Relaxed structures: I41/amd Sn(101) on Fd-3m YIr2(110)

4 cells of Sn(101) on 2 of YIr2(110), with [13-1] along [1-1-2]; the film is strained by +4.7% and −1.7% in the plane and −1.0% along its normal. The learned potential PET-MAD placed the film on the substrate, for up to three pairs of terminations. DFT then relaxed up to 6 Å on each side of the interface, with the rest of the substrate held and the rest of the film rigid, and the same atoms of each slab alone.

The interface (Ir40Sn40Y20), relaxed in r2SCAN+rVV10:
100
Lattice="5.3129 7.5136 0 -5.3129 7.5136 0 0 0 38.4" pbc="T T F"
Y 0.009 2.041 6.809
Y -2.647 7.357 6.81
Y 2.666 7.357 6.81
Y 0.009 9.554 6.809
Ir -1.319 4.692 6.991
Ir 1.335 4.7 6.991
Ir -1.319 12.206 6.991
Ir 1.335 12.213 6.991
Ir 0.002 6.66 7.95
Ir -2.653 10.248 7.954
Ir 2.66 10.248 7.954
Ir 0.002 14.174 7.95
Ir -3.981 8.451 9.388
Ir -1.327 8.454 9.389
Ir 1.332 8.451 9.388
Ir 3.986 8.454 9.389
Y 0.003 3.767 9.462
Y -2.653 5.625 9.462
Y 2.66 5.625 9.462
Y 0.003 11.28 9.462
Ir 0.001 6.583 10.681
Ir -2.655 10.322 10.682
Ir 2.658 10.322 10.682
Ir 0.001 14.097 10.681
Y 0 1.878 12.039
Ir -1.328 4.696 12.039
Ir 1.328 4.696 12.039
Y -2.657 7.514 12.039
Y 2.656 7.514 12.039
Y 0 9.392 12.039
Ir -1.328 12.21 12.039
Ir 1.328 12.21 12.039
Ir 0 6.574 13.368
Ir -2.657 10.331 13.368
Ir 2.656 10.331 13.368
Ir 0 14.088 13.368
Y 0.004 3.76 14.689
Y -2.668 5.635 14.694
Y 2.657 5.629 14.708
Ir -1.346 8.447 14.7
Ir -3.987 8.458 14.674
Ir 1.327 8.455 14.705
Ir 3.996 8.458 14.69
Y -0.002 11.274 14.707
Ir -0.04 6.53 15.979
Ir -2.709 10.291 16.006
Ir 2.69 10.364 15.988
Ir 0.05 14.143 16.011
Ir -1.329 12.217 17.156
Ir 1.337 4.752 17.302
Y 2.696 7.555 17.305
Y -0.043 9.334 17.305
Ir 1.308 12.151 17.283
Ir -1.333 4.701 17.352
Y 0.076 2.078 17.452
Y -2.748 7.322 17.47
Ir 0.072 6.683 18.708
Ir 2.561 10.223 18.726
Ir -2.456 10.387 18.698
Ir -0.189 14.026 18.714
Sn 2.556 5.475 19.713
Sn 0.1 11.42 19.683
Sn -1.378 4.726 20.065
Sn -1.638 8.353 20.194
Sn 4.258 8.555 20.168
Sn 1.308 8.435 20.345
Sn 1.1 2.91 20.666
Sn -3.837 6.493 20.782
Sn 0.34 11.518 22.733
Sn 3.148 7.953 22.823
Sn 2.409 5.049 22.883
Sn -0.442 8.644 22.966
Sn -0.514 5.641 23.087
Sn -3.292 9.511 23.246
Sn -4.74 6.931 23.547
Sn -2.243 3.298 23.619
Sn 0.126 2.585 25.471
Sn -2.531 6.342 25.471
Sn 1.454 8.22 25.471
Sn -1.203 11.977 25.471
Sn 0.32 5.516 26.286
Sn 4.304 7.395 26.286
Sn -2.337 9.273 26.286
Sn 1.648 11.151 26.286
Sn -1.402 3.075 28.28
Sn 2.583 4.953 28.28
Sn -4.058 6.831 28.28
Sn -0.073 8.71 28.28
Sn 1.463 2.257 29.038
Sn -1.194 6.014 29.038
Sn 2.791 7.892 29.038
Sn 0.135 11.649 29.038
Sn 1.13 5.377 30.966
Sn 5.114 7.255 30.966
Sn -1.527 9.134 30.966
Sn 2.458 11.012 30.966
Sn -0.086 2.697 31.622
Sn -2.743 6.454 31.622
Sn 1.242 8.333 31.622
Sn -1.415 12.089 31.622

The strained slab of I41/amd Sn(101) alone (Sn40), relaxed in r2SCAN+rVV10:
40
Lattice="5.3129 7.5136 0 -5.3129 7.5136 0 0 0 25.6" pbc="T T F"
Sn 0.607 5.452 7.182
Sn 4.629 7.334 7.233
Sn -2.021 9.219 7.241
Sn 1.929 11.092 7.191
Sn -0.643 2.793 7.78
Sn -3.252 6.538 7.765
Sn 0.717 8.409 7.781
Sn -1.96 12.194 7.766
Sn -1.021 5.928 9.71
Sn 2.951 7.81 9.718
Sn -3.717 9.687 9.71
Sn 0.28 11.563 9.702
Sn -2.115 3.221 10.423
Sn 1.887 5.089 10.418
Sn -4.76 6.965 10.412
Sn -0.793 8.854 10.419
Sn 0.131 2.631 12.422
Sn -2.526 6.388 12.422
Sn 1.459 8.267 12.422
Sn -1.198 12.023 12.422
Sn 0.325 5.563 13.236
Sn 4.309 7.441 13.236
Sn -2.332 9.319 13.236
Sn 1.653 11.198 13.236
Sn -1.397 3.121 15.231
Sn 2.588 5 15.231
Sn -4.053 6.878 15.231
Sn -0.068 8.756 15.231
Sn 1.468 2.303 15.989
Sn -1.189 6.06 15.989
Sn 2.796 7.939 15.989
Sn 0.14 11.695 15.989
Sn 1.135 5.423 17.916
Sn 5.119 7.302 17.916
Sn -1.522 9.18 17.916
Sn 2.463 11.059 17.916
Sn -0.081 2.744 18.573
Sn -2.738 6.501 18.573
Sn 1.247 8.379 18.573
Sn -1.41 12.136 18.573

The interface (Ir40Sn40Y20), relaxed in r2SCAN+rVV10:
100
Lattice="5.3129 7.5136 0 -5.3129 7.5136 0 0 0 40.32" pbc="T T F"
Ir -2.642 10.465 7.31
Ir 2.671 10.465 7.31
Y 0.003 3.569 8.278
Y 0.003 11.083 8.278
Y -2.654 5.704 8.392
Y 2.659 5.704 8.392
Ir -3.978 8.445 8.619
Ir -1.324 8.445 8.619
Ir 1.335 8.445 8.619
Ir 3.989 8.445 8.619
Ir 0.002 6.498 9.628
Ir 0.002 14.012 9.628
Ir -2.655 10.334 9.847
Ir 2.658 10.334 9.847
Y -0.002 1.883 11.121
Ir -1.315 4.69 11.073
Ir 1.316 4.687 11.08
Y -2.658 7.486 11.123
Y 2.655 7.486 11.123
Y -0.002 9.396 11.121
Ir -1.315 12.204 11.073
Ir 1.316 12.201 11.08
Ir 0 6.569 12.395
Ir 0 14.082 12.395
Ir -2.656 10.339 12.454
Ir 2.657 10.339 12.454
Y 0 3.757 13.756
Y -2.657 5.635 13.756
Y 2.656 5.635 13.756
Ir -3.985 8.453 13.756
Ir -1.328 8.453 13.756
Ir 1.328 8.453 13.756
Ir 3.985 8.453 13.756
Y 0 11.27 13.756
Ir 0.003 6.59 15.111
Ir -2.67 10.294 15.111
Ir 2.672 10.304 15.104
Ir -0.002 14.101 15.084
Y 0.018 1.867 16.399
Ir 1.318 4.672 16.417
Y -2.66 7.499 16.4
Y 2.662 7.525 16.402
Y -0.008 9.37 16.39
Ir -1.304 12.179 16.414
Ir 1.321 12.202 16.41
Ir -1.312 4.677 16.453
Ir -2.639 10.301 17.706
Ir 2.633 10.311 17.672
Ir 0.002 14.081 17.716
Ir -0.004 6.57 17.75
Y 2.659 5.659 18.95
Ir 4.006 8.524 18.943
Ir -3.948 8.457 19.044
Ir -1.308 8.497 19.025
Ir 1.361 8.491 19.024
Y 0.006 3.595 19.137
Y -2.632 5.729 19.073
Y 0.023 11.139 19.069
Ir 2.729 10.576 20.335
Ir -2.684 10.459 20.351
Sn 0.087 6.627 20.642
Sn -0.049 14.069 20.573
Sn 2.789 8.129 21.43
Sn -0.91 9.148 21.814
Sn -4.142 8.833 21.911
Sn 2.493 4.832 22.149
Sn -1.314 4.457 22.187
Sn 0.978 11.457 22.185
Sn -2.062 7.511 24.073
Sn -0.758 13.05 24.2
Sn 0.658 3.865 24.305
Sn 2.115 9.172 24.264
Sn -0.345 0.99 24.755
Sn -3.122 4.777 24.884
Sn 0.681 6.758 25.071
Sn -1.845 10.362 25.117
Sn -0.849 4.169 26.899
Sn 3.135 6.047 26.899
Sn -3.506 7.925 26.899
Sn 0.479 9.804 26.899
Sn 2.001 3.343 27.713
Sn -0.655 7.1 27.713
Sn 3.329 8.978 27.713
Sn 0.673 12.735 27.713
Sn 0.28 0.902 29.708
Sn -2.377 4.659 29.708
Sn 1.608 6.537 29.708
Sn -1.048 10.294 29.708
Sn 0.488 3.841 30.466
Sn -2.169 7.597 30.466
Sn 1.816 9.476 30.466
Sn -0.84 13.233 30.466
Sn 0.155 6.961 32.393
Sn 4.139 8.839 32.393
Sn -2.502 10.717 32.393
Sn 1.483 12.596 32.393
Sn -1.062 4.281 33.05
Sn 2.923 6.16 33.05
Sn -3.718 8.038 33.05
Sn 0.267 9.916 33.05

The interface (Ir40Sn40Y20), relaxed in r2SCAN+rVV10:
100
Lattice="5.3129 7.5136 0 -5.3129 7.5136 0 0 0 40.32" pbc="T T F"
Ir 0.011 6.468 7.439
Ir -2.647 10.445 7.442
Ir 2.666 10.445 7.442
Ir 0.011 13.981 7.439
Y 0.003 3.662 8.404
Y -2.654 5.728 8.404
Y 2.659 5.728 8.404
Y 0.003 11.175 8.404
Ir -1.326 8.449 8.639
Ir 3.987 8.449 8.639
Ir -3.977 8.456 8.645
Ir 1.336 8.456 8.645
Ir 0 6.557 9.97
Ir -2.655 10.348 9.973
Ir 2.658 10.348 9.973
Ir 0 14.07 9.97
Y -0.001 1.878 11.234
Ir -1.324 4.697 11.24
Ir 1.327 4.693 11.242
Y -2.657 7.51 11.233
Y 2.656 7.51 11.233
Y -0.001 9.392 11.234
Ir -1.324 12.21 11.24
Ir 1.327 12.207 11.242
Ir 0 6.574 12.616
Ir -2.657 10.331 12.616
Ir 2.656 10.331 12.616
Ir 0 14.088 12.616
Y 0 3.757 13.944
Y -2.657 5.635 13.944
Y 2.656 5.635 13.944
Ir -3.985 8.453 13.944
Ir -1.328 8.453 13.944
Ir 1.328 8.453 13.944
Ir 3.985 8.453 13.944
Y 0 11.27 13.944
Ir 0.026 6.581 15.304
Ir -2.674 10.325 15.312
Ir 2.65 10.298 15.303
Ir 0.008 14.12 15.304
Y 0.007 1.862 16.543
Y -2.638 7.537 16.546
Ir -1.326 4.69 16.591
Y 2.659 7.537 16.58
Y 0.003 9.36 16.589
Ir -1.336 12.224 16.567
Ir 1.325 12.212 16.6
Ir 1.341 4.709 16.688
Ir -0.026 6.628 17.936
Ir 2.623 10.333 17.913
Ir -0.007 14.072 17.908
Ir -2.564 10.331 17.962
Ir -3.947 8.444 19.024
Y -0.022 3.655 19.11
Y -2.631 5.744 19.114
Y 2.7 5.792 19.24
Ir 1.328 8.442 19.233
Ir 3.993 8.474 19.234
Y -0.031 11.179 19.168
Ir -1.372 8.42 19.796
Sn 0.111 14.162 20.748
Sn 0.103 6.303 20.817
Sn -2.882 10.377 20.816
Sn 2.647 10.563 20.753
Sn 0.33 9.209 21.808
Sn -0.348 1.858 21.946
Sn -2.579 7.275 22.069
Sn -1.158 12.15 22.368
Sn -0.302 5.991 23.827
Sn -3.001 9.692 24.006
Sn 3.611 7.89 24.12
Sn 1.075 11.671 24.228
Sn -1.447 3.411 24.834
Sn 2.403 5.197 24.778
Sn -0.178 8.9 24.758
Sn -4.261 7.041 24.897
Sn 0.806 2.724 26.741
Sn -1.85 6.481 26.741
Sn 2.134 8.359 26.741
Sn -0.522 12.116 26.741
Sn 1 5.655 27.556
Sn 4.985 7.533 27.556
Sn -1.656 9.412 27.556
Sn 2.328 11.29 27.556
Sn -0.721 3.214 29.55
Sn 3.264 5.092 29.55
Sn -3.378 6.97 29.55
Sn 0.607 8.849 29.55
Sn -0.513 6.153 30.309
Sn 3.472 8.031 30.309
Sn -3.17 9.909 30.309
Sn 0.815 11.788 30.309
Sn -2.174 3.637 32.236
Sn 1.81 5.516 32.236
Sn -4.831 7.394 32.236
Sn -0.846 9.273 32.236
Sn 0.594 2.836 32.892
Sn -2.062 6.593 32.892
Sn 1.922 8.472 32.892
Sn -0.734 12.228 32.892
